Relaxed structures: In0.5Ga0.5P/In0.0625Ga0.9375As on In0.25Al0.75As(001)

Each layer is strained to the substrate's lattice, and an alloy is one quasirandom cell.

Bulk In0.0625Ga0.9375As, strained in its (001) plane (In0.0625Ga0.9375As), relaxed in r2SCAN+rVV10:
{"group": "P-4m2", "cell": {"a": 8.161, "c": 11.191}, "sites": [["As", "4j", 0, 0.2484, 0.3772], ["As", "4j", 0, 0.2501, 0.8751], ["As", "4k", 0.239, 0.5, 0.1321], ["As", "4k", 0.25, 0.5, 0.6251], ["Ga", "1a", 0, 0, 0], ["Ga", "1c", 0.5, 0.5, 0.5], ["Ga", "1d", 0, 0, 0.5], ["Ga", "2g", 0, 0.5, 0.0005], ["Ga", "2g", 0, 0.5, 0.5003], ["Ga", "8l", 0.248, 0.248, 0.2521], ["In", "1b", 0.5, 0.5, 0]]}

A superlattice of the two layers (24 As, 34 Ga, 14 In and 24 P atoms), relaxed in r2SCAN:
96
Lattice="8.1614 0 0 0 8.1614 0 0 0 33.4124" pbc="T T T"
Ga 4.092 4.099 0.646
Ga 8.14 4.103 0.604
Ga 4.098 8.14 0.637
In 8.14 8.146 0.656
P 2.029 4.083 1.866
P 6.122 4.167 1.943
P 2.156 0.003 1.98
P 6.001 8.067 2.058
In 2.081 2.083 3.421
In 6.084 2.075 3.418
In 2.073 6.084 3.417
Ga 6.08 6.079 3.378
P 8.039 6.119 4.719
P 4.198 6.008 4.84
P 0.001 2.035 4.851
P 4.084 2.153 4.972
Ga 4.123 4.121 6.289
In 8.123 4.119 6.279
In 4.119 8.123 6.285
In 8.116 8.117 6.281
P 2.149 4.193 7.614
P 6.014 4.085 7.729
P 2.035 8.049 7.724
P 6.12 0.004 7.841
In 2.074 2.074 9.049
Ga 2.077 6.086 9.037
Ga 6.083 2.077 9.069
Ga 6.089 6.092 9.052
P 0.001 6.011 10.273
P 8.051 2.154 10.385
P 4.084 6.125 10.378
P 4.188 2.033 10.49
Ga 4.112 4.117 11.695
Ga 8.121 4.123 11.706
Ga 4.122 8.12 11.74
In 8.127 8.125 11.702
P 2.052 4.086 12.913
P 6.097 4.196 13.04
P 2.138 8.16 13.032
P 6.03 8.043 13.159
In 2.086 2.084 14.465
In 6.082 2.078 14.471
In 2.078 6.08 14.472
Ga 6.077 6.076 14.505
P 8.066 6.015 15.82
P 0.004 2.146 15.899
P 4.084 2.053 16.03
P 4.17 6.098 15.952
Ga 8.142 4.099 17.232
In 8.145 8.141 17.222
Ga 4.101 4.093 17.284
Ga 4.103 8.144 17.262
As 2.03 4.104 18.634
As 6.133 4.082 18.675
As 2.125 8.143 18.699
As 6.042 8.159 18.739
Ga 2.052 2.056 20.032
Ga 6.112 2.054 20.076
Ga 2.053 6.109 20.069
Ga 6.112 6.107 20.08
As 0.011 2.038 21.434
As 4.072 2.051 21.45
As 0.004 6.123 21.447
As 4.08 6.111 21.464
Ga 0.004 0.002 22.833
Ga 4.078 0.003 22.836
Ga 0.004 4.078 22.829
Ga 4.078 4.078 22.828
As 2.039 0 24.228
As 6.124 0.002 24.223
As 2.054 4.08 24.207
As 6.109 4.079 24.202
Ga 2.054 2.053 25.598
Ga 6.109 2.053 25.598
Ga 2.054 6.108 25.6
Ga 6.109 6.108 25.599
As 0.001 2.127 26.944
As 0.002 6.035 26.949
As 4.081 2.031 27.008
As 4.079 6.131 27.014
In 0.005 0.004 28.436
Ga 4.079 0.004 28.431
Ga 0.003 4.077 28.415
Ga 4.078 4.077 28.382
As 2.062 4.072 29.798
As 6.1 4.078 29.783
As 2.137 0.011 29.921
As 6.026 0.004 29.906
Ga 6.084 2.077 31.228
Ga 2.078 6.087 31.221
Ga 6.084 6.086 31.216
Ga 2.08 2.078 31.266
As 8.159 6.041 32.534
As 8.142 2.126 32.575
As 4.083 6.102 32.647
As 4.104 2.056 32.688
